Relaxed structures from a DFT study of an adlayer of NH on Si/Ti-terminated Ti5Si3(0001)

They can include metastable forms and reference structures, such as a clean host or a free molecule. Learned potentials proposed many of the starting structures, and made any amorphous part.

A slab (Si36Ti54, net moment 1.8 μB), relaxed in rev-vdW-DF2 with the first 48 atoms held:
90
Lattice="12.894 0 0 -6.447 11.1665 0 0 0 25" pbc="T T F"
Si 6.447 0.807 6
Si 2.525 1.458 6
Si 10.369 1.458 6
Ti 0 1.858 6
Ti 4.838 2.793 6
Ti 8.056 2.793 6
Si 0 4.529 6
Si 3.922 5.18 6
Si 8.972 5.18 6
Ti 6.447 5.58 6
Ti -1.609 6.515 6
Ti 1.609 6.515 6
Si 6.447 8.251 6
Si -2.525 8.902 6
Si 2.525 8.902 6
Ti 0 9.303 6
Ti -4.838 10.237 6
Ti 4.838 10.237 6
Ti 4.298 0 7.276
Ti 8.596 0 7.276
Ti -2.149 3.722 7.276
Ti 2.149 3.722 7.276
Ti -4.298 7.444 7.276
Ti 4.298 7.444 7.276
Ti 1.609 0.929 8.552
Ti 11.285 0.929 8.552
Ti 6.447 1.864 8.552
Si 3.922 2.264 8.552
Si 8.972 2.264 8.552
Si 0 2.915 8.552
Ti 4.838 4.651 8.552
Ti 8.056 4.651 8.552
Ti 0 5.586 8.552
Si -2.525 5.987 8.552
Si 2.525 5.987 8.552
Si 6.447 6.637 8.552
Ti -1.609 8.373 8.552
Ti 1.609 8.373 8.552
Ti 6.447 9.308 8.552
Si -3.922 9.709 8.552
Si 3.922 9.709 8.552
Si 0 10.36 8.552
Ti 4.298 0 9.829
Ti 8.596 0 9.829
Ti -2.149 3.722 9.829
Ti 2.149 3.722 9.829
Ti -4.298 7.444 9.829
Ti 4.298 7.444 9.829
Si 6.447 0.773 11.092
Si 2.555 1.475 11.093
Si 10.338 1.476 11.094
Ti 0 1.824 11.082
Ti 4.865 2.809 11.08
Ti 8.028 2.81 11.08
Si 0 4.493 11.094
Si 3.893 5.197 11.092
Si 9.001 5.197 11.092
Ti 6.447 5.549 11.08
Ti -1.582 6.531 11.081
Ti 1.583 6.531 11.08
Si 6.447 8.216 11.093
Si -2.557 8.92 11.094
Si 2.556 8.92 11.094
Ti 0 9.271 11.081
Ti -4.868 10.255 11.082
Ti 4.868 10.255 11.082
Ti 4.3 0.003 12.539
Ti 8.594 0.001 12.539
Ti 2.153 3.722 12.538
Ti 10.743 3.724 12.539
Ti 4.3 7.441 12.538
Ti 8.595 7.441 12.539
Ti 1.625 0.94 13.473
Ti 11.27 0.938 13.472
Ti 6.448 1.844 13.47
Ti 4.822 4.66 13.469
Ti 8.074 4.661 13.47
Ti 0.001 5.565 13.468
Ti -1.628 8.385 13.47
Ti 1.628 8.384 13.468
Ti 6.446 9.289 13.473
Si 3.96 2.286 13.676
Si 8.937 2.285 13.672
Si 0.001 2.876 13.669
Si -2.489 6.007 13.675
Si 2.491 6.006 13.673
Si 6.447 6.594 13.676
Si -3.955 9.728 13.667
Si 3.957 9.728 13.669
Si 0 10.319 13.675
